Relaxed surfaces of KCo2SiAl8 (Cmmm)

Miller indices refer to the conventional cell with roughly a = 7.9 Å, b = 13.3 Å, c = 3.9 Å. A slab's termination, or an adsorbate's site, needn't be the most stable one. Unless it was free, the lattice is the bulk crystal's, which may come from another functional.

A (110) slab (16 Al, 4 Co, 2 K and 2 Si atoms), relaxed in r2SCAN with the first 10 atoms held:
24
Lattice="3.8834 0 0 0 7.773 0 0 0 27.6877" pbc="T T F"
Si 0 2 11.178
Al 0 5.887 11.178
Al 1.942 0.069 11.683
Co 0 3.86 12.273
Al 1.942 2.496 13.111
Al 1.942 5.264 13.099
K 0 0 14.576
Al 0 3.886 14.576
Al 1.942 5.277 16.041
Al 1.942 2.509 16.053
K 0 4.006 7.495
Al 0 0.084 7.722
Al 1.942 1.482 9.248
Al 1.942 6.533 9.27
Co 0 0.137 10.122
Al 1.942 3.929 10.63
Co 0 3.918 16.877
Al 1.942 7.714 17.353
Al 0 1.907 17.993
Si 0 5.758 18
Al 1.942 3.836 18.543
Co 0 7.639 19.043
Al 1.942 1.195 19.727
Al 1.942 6.335 19.728

A (110) slab (32 Al, 8 Co, 4 K and 4 Si atoms), relaxed in r2SCAN:
48
Lattice="7.773 0 0 0 7.7669 0 0 0 29.1525" pbc="T T F"
K 3.983 0 7.346
Al 0.038 0 7.83
Al 1.441 1.918 9.334
Al 6.543 1.933 9.332
Al 1.441 5.849 9.334
Al 6.543 5.834 9.332
Co 0.12 3.883 10.077
Co 0.111 0 10.269
Al 3.906 1.923 10.599
Al 3.906 5.844 10.599
Al 5.856 3.883 11.122
Si 1.986 0 11.244
Al 5.849 0 11.212
Si 1.966 3.883 11.158
Al 0.044 1.957 11.75
Al 0.044 5.81 11.75
Co 3.837 3.883 12.225
Co 3.848 0 12.31
Al 2.489 1.954 13.105
Al 5.244 1.958 13.077
Al 2.489 5.812 13.105
Al 5.244 5.809 13.077
K 0 0 14.519
Al 3.892 0 14.602
K 0 3.883 14.634
Al 3.881 3.883 14.551
Al 5.284 1.929 16.047
Al 5.284 5.838 16.047
Al 2.529 1.926 16.076
Al 2.529 5.841 16.076
Co 3.925 3.883 16.842
Co 3.936 0 16.927
Al 7.729 1.926 17.403
Al 7.729 5.84 17.403
Al 1.924 3.883 17.941
Si 5.787 3.883 17.908
Al 1.917 0 18.031
Si 5.807 0 17.994
Al 3.867 1.96 18.554
Al 3.867 5.807 18.554
Co 7.662 3.883 18.883
Co 7.653 0 19.075
Al 1.23 1.95 19.821
Al 6.332 1.965 19.818
Al 1.23 5.816 19.821
Al 6.332 5.802 19.818
Al 7.735 3.883 21.323
K 3.79 3.883 21.807

A (010) slab (16 Al, 4 Co, 2 K and 2 Si atoms), relaxed in r2SCAN with the first 10 atoms held:
24
Lattice="3.8834 0 0 0 7.8863 0 0 0 27.5493" pbc="T T F"
Al 0 1.972 11.129
Al 0 5.915 11.129
Al 1.942 3.943 11.567
Co 0 0 12.321
Al 1.942 1.415 13.071
Al 1.942 6.472 13.071
Si 0 0 14.479
K 0 3.943 14.479
Al 1.942 1.415 15.886
Al 1.942 6.472 15.886
K 0 0 7.527
Si 0 3.943 7.753
Al 1.942 2.596 9.178
Al 1.942 5.29 9.178
Co 0 3.943 10.004
Al 1.942 0 10.644
Co 0 0 16.63
Al 1.942 3.943 17.265
Al 0 1.952 17.86
Al 0 5.934 17.86
Al 1.942 0 18.321
Co 0 3.943 18.981
Al 1.942 2.624 19.628
Al 1.942 5.262 19.628

A (221) slab (40 Al, 10 Co, 5 K and 5 Si atoms), relaxed in r2SCAN:
60
Lattice="7.773 0 0 3.7723 10.3205 0 0 0 27.5865" pbc="T T F"
Al 7.709 0.598 7.956
Co 7.637 2.937 8.068
K 3.767 7.368 8.221
Al 1.997 2.237 8.458
Si 5.701 2.217 8.531
Al 6.325 4.849 8.572
Al 8.969 4.832 8.565
Al 7.652 7.546 8.695
Al 6.292 9.906 8.854
Al 9.049 9.877 8.86
Co 3.919 1.507 9.512
Al 3.855 4.043 9.527
Al 7.72 3.304 10.407
Co 7.645 5.933 10.408
Al 6.273 7.888 11.054
Al 9.042 7.89 11.054
Si 5.8 5.119 11.216
Al 1.9 5.154 11.2
Al 3.903 0.001 11.255
K 3.781 10.291 11.298
Al 5.278 2.439 11.395
Al 2.517 2.451 11.369
Co 3.923 4.447 12.057
Al 3.848 6.946 12.076
Al 7.713 6.293 12.872
Co 7.63 8.811 13.003
Al 2.498 0.497 13.646
Al 5.255 0.491 13.663
Al 3.886 2.923 13.793
K 7.773 2.923 13.793
Si 5.773 8.083 13.793
Al 9.659 8.083 13.793
Al 5.275 5.348 13.941
Al 2.518 5.354 13.924
Co 3.916 7.354 14.584
Al 3.833 9.873 14.715
Co 3.85 1.398 15.529
Al 7.698 9.22 15.51
Al 2.495 3.406 16.191
Al 5.256 3.394 16.218
Al 3.87 5.844 16.332
K 7.765 5.875 16.289
Si 1.973 0.726 16.37
Al 5.873 0.691 16.387
Al 5.272 8.278 16.532
Al 10.276 8.276 16.532
Al 7.826 2.541 17.179
Co 3.9 10.233 17.178
Al 3.918 1.802 18.059
Co 3.854 4.338 18.075
Al 2.496 6.289 18.726
Al 5.253 6.26 18.732
Al 3.894 8.619 18.892
Al 1.448 0.997 19.014
Al 6.577 1.014 19.021
Si 2.072 3.628 19.055
Al 5.776 3.608 19.129
K 7.778 8.798 19.366
Co 7.909 2.908 19.519
Al 7.837 5.247 19.63

A (100) slab (24 Al, 6 Co, 3 K and 3 Si atoms), relaxed in r2SCAN:
36
Lattice="3.8834 0 0 0 13.3971 0 0 0 27.3895" pbc="T T F"
Al 0 3.318 7.825
Al 1.942 5.325 8.35
Al 1.942 8.036 8.521
K 0 13.374 9.349
Al 1.942 2.969 9.768
Co 0 4.588 9.827
Si 0 6.727 9.799
Co 0 8.876 9.778
Al 1.942 10.325 9.843
Al 1.942 5.329 11.182
Al 1.942 8.087 11.281
Al 0 3.354 11.734
Al 0 10.079 11.728
Al 1.942 1.403 12.243
Al 1.942 12.03 12.253
Si 0 0.019 13.695
Co 0 2.155 13.695
Al 1.942 3.754 13.695
K 0 6.657 13.695
Al 1.942 9.65 13.695
Co 0 11.271 13.695
Al 1.942 1.403 15.146
Al 1.942 12.03 15.136
Al 0 3.354 15.655
Al 0 10.079 15.661
Al 1.942 8.087 16.108
Al 1.942 5.329 16.207
Al 1.942 10.325 17.546
Al 1.942 2.969 17.621
Co 0 4.588 17.562
Si 0 6.727 17.591
Co 0 8.876 17.611
K 0 13.374 18.041
Al 1.942 8.036 18.869
Al 1.942 5.325 19.04
Al 0 3.318 19.564
